Relaxed crystal structures

SnS2 (Fd-3m), relaxed in r2SCANh:
{"group": "Fd-3m", "origin": 2, "cell": {"a": 10.413}, "sites": [["Sn", "16c", 0, 0, 0], ["S", "32e", 0.2466, 0.2466, 0.2466]]}

HfSn15S32 (R-3m), relaxed in r2SCANh:
{"group": "R-3m", "cell": {"a": 14.726, "c": 18.032}, "sites": [["Hf", "3a", 0, 0, 0], ["Sn", "9e", 0.5, 0, 0], ["Sn", "18g", 0.25, 0, 0.5], ["Sn", "18h", 0.0836, 0.9164, 0.1659], ["S", "6c", 0, 0, 0.2451], ["S", "18h", 0.0813, 0.9187, 0.9159], ["S", "18h", 0.0855, 0.9145, 0.4179], ["S", "18h", 0.1666, 0.8334, 0.0864], ["S", "36i", 0.0048, 0.2524, 0.2489]]}

Sn16SeS31 (R3m), relaxed in r2SCANh:
{"group": "R3m", "cell": {"a": 14.753, "c": 18.02}, "sites": [["Sn", "3a", 0, 0, 0], ["Sn", "9b", 0.0833, 0.9167, 0.1667], ["Sn", "9b", 0.1661, 0.8339, 0.3338], ["Sn", "9b", 0.2492, 0.7508, 0.5006], ["Sn", "18c", 0.0838, 0.4167, 0.1669], ["Se", "3a", 0, 0, 0.7454], ["S", "3a", 0, 0, 0.2467], ["S", "9b", 0.081, 0.919, 0.9157], ["S", "9b", 0.0852, 0.9148, 0.4184], ["S", "9b", 0.1664, 0.8336, 0.5804], ["S", "9b", 0.1667, 0.8333, 0.0869], ["S", "9b", 0.2474, 0.7526, 0.2494], ["S", "9b", 0.2524, 0.7476, 0.7512], ["S", "18c", 0.0046, 0.2521, 0.249], ["S", "18c", 0.0846, 0.4128, 0.4182]]}

PbSn15S32 (R-3m), relaxed in r2SCANh:
{"group": "R-3m", "cell": {"a": 14.727, "c": 18.155}, "sites": [["Pb", "3a", 0, 0, 0], ["Sn", "9e", 0.5, 0, 0], ["Sn", "18g", 0.25, 0, 0.5], ["Sn", "18h", 0.0833, 0.9167, 0.1687], ["S", "6c", 0, 0, 0.2482], ["S", "18h", 0.0828, 0.9172, 0.9112], ["S", "18h", 0.0857, 0.9143, 0.4181], ["S", "18h", 0.1662, 0.8338, 0.0878], ["S", "36i", 0.0047, 0.2528, 0.2495]]}

Sn16PoS31 (R3m), relaxed in r2SCAN:
{"group": "R3m", "cell": {"a": 14.884, "c": 18.09}, "sites": [["Sn", "3a", 0, 0, 0], ["Sn", "9b", 0.0831, 0.9169, 0.1668], ["Sn", "9b", 0.1647, 0.8353, 0.3348], ["Sn", "9b", 0.248, 0.752, 0.502], ["Sn", "18c", 0.0841, 0.4162, 0.1668], ["Po", "3a", 0, 0, 0.7281], ["S", "3a", 0, 0, 0.2469], ["S", "9b", 0.081, 0.919, 0.9167], ["S", "9b", 0.0846, 0.9154, 0.4195], ["S", "9b", 0.1658, 0.8342, 0.5808], ["S", "9b", 0.1666, 0.8334, 0.0871], ["S", "9b", 0.2463, 0.7537, 0.2498], ["S", "9b", 0.2526, 0.7474, 0.7515], ["S", "18c", 0.0051, 0.2519, 0.2492], ["S", "18c", 0.0825, 0.4096, 0.4185]]}

Sn16TeS31 (R3m), relaxed in r2SCANh:
{"group": "R3m", "cell": {"a": 14.817, "c": 18.034}, "sites": [["Sn", "3a", 0, 0, 0], ["Sn", "9b", 0.0832, 0.9168, 0.1666], ["Sn", "9b", 0.1652, 0.8348, 0.3343], ["Sn", "9b", 0.248, 0.752, 0.5018], ["Sn", "18c", 0.0842, 0.4164, 0.1667], ["Te", "3a", 0, 0, 0.7341], ["S", "3a", 0, 0, 0.2464], ["S", "9b", 0.0808, 0.9192, 0.9162], ["S", "9b", 0.085, 0.915, 0.419], ["S", "9b", 0.1657, 0.8343, 0.5806], ["S", "9b", 0.1665, 0.8335, 0.0869], ["S", "9b", 0.2465, 0.7535, 0.2493], ["S", "9b", 0.2527, 0.7473, 0.7514], ["S", "18c", 0.0052, 0.2521, 0.249], ["S", "18c", 0.0833, 0.4104, 0.4186]]}

TiSn15S32 (R-3m), relaxed in r2SCANh:
{"group": "R-3m", "cell": {"a": 14.721, "c": 17.895}, "sites": [["Ti", "3a", 0, 0, 0], ["Sn", "9e", 0.5, 0, 0], ["Sn", "18g", 0.25, 0, 0.5], ["Sn", "18h", 0.0836, 0.9164, 0.1633], ["S", "6c", 0, 0, 0.2432], ["S", "18h", 0.0792, 0.9208, 0.9206], ["S", "18h", 0.0853, 0.9147, 0.4175], ["S", "18h", 0.1661, 0.8339, 0.5817], ["S", "36i", 0.0046, 0.2518, 0.2481]]}

Sn15SiS32 (R-3m), relaxed in r2SCANh:
{"group": "R-3m", "cell": {"a": 14.722, "c": 17.766}, "sites": [["Sn", "9d", 0.5, 0, 0.5], ["Sn", "18f", 0.2498, 0, 0], ["Sn", "18h", 0.0834, 0.9166, 0.6616], ["Si", "3b", 0, 0, 0.5], ["S", "6c", 0, 0, 0.2574], ["S", "18h", 0.0764, 0.9236, 0.4259], ["S", "18h", 0.0853, 0.9147, 0.917], ["S", "18h", 0.1655, 0.8345, 0.0825], ["S", "36i", 0.0042, 0.2511, 0.7474]]}

Sn15GeS32 (R-3m), relaxed in r2SCANh:
{"group": "R-3m", "cell": {"a": 14.722, "c": 17.855}, "sites": [["Sn", "9d", 0.5, 0, 0.5], ["Sn", "18f", 0.2499, 0, 0], ["Sn", "18h", 0.0833, 0.9167, 0.6633], ["Ge", "3b", 0, 0, 0.5], ["S", "6c", 0, 0, 0.256], ["S", "18h", 0.0784, 0.9216, 0.4221], ["S", "18h", 0.0854, 0.9146, 0.9173], ["S", "18h", 0.1659, 0.8341, 0.0817], ["S", "36i", 0.0043, 0.2515, 0.7479]]}

ZrSn15S32 (R-3m), relaxed in r2SCANh:
{"group": "R-3m", "cell": {"a": 14.726, "c": 18.058}, "sites": [["Zr", "3a", 0, 0, 0], ["Sn", "9e", 0.5, 0, 0], ["Sn", "18g", 0.25, 0, 0.5], ["Sn", "18h", 0.0836, 0.9164, 0.1662], ["S", "6c", 0, 0, 0.2453], ["S", "18h", 0.0818, 0.9182, 0.9149], ["S", "18h", 0.0855, 0.9145, 0.418], ["S", "18h", 0.1665, 0.8335, 0.0866], ["S", "36i", 0.0048, 0.2525, 0.249]]}
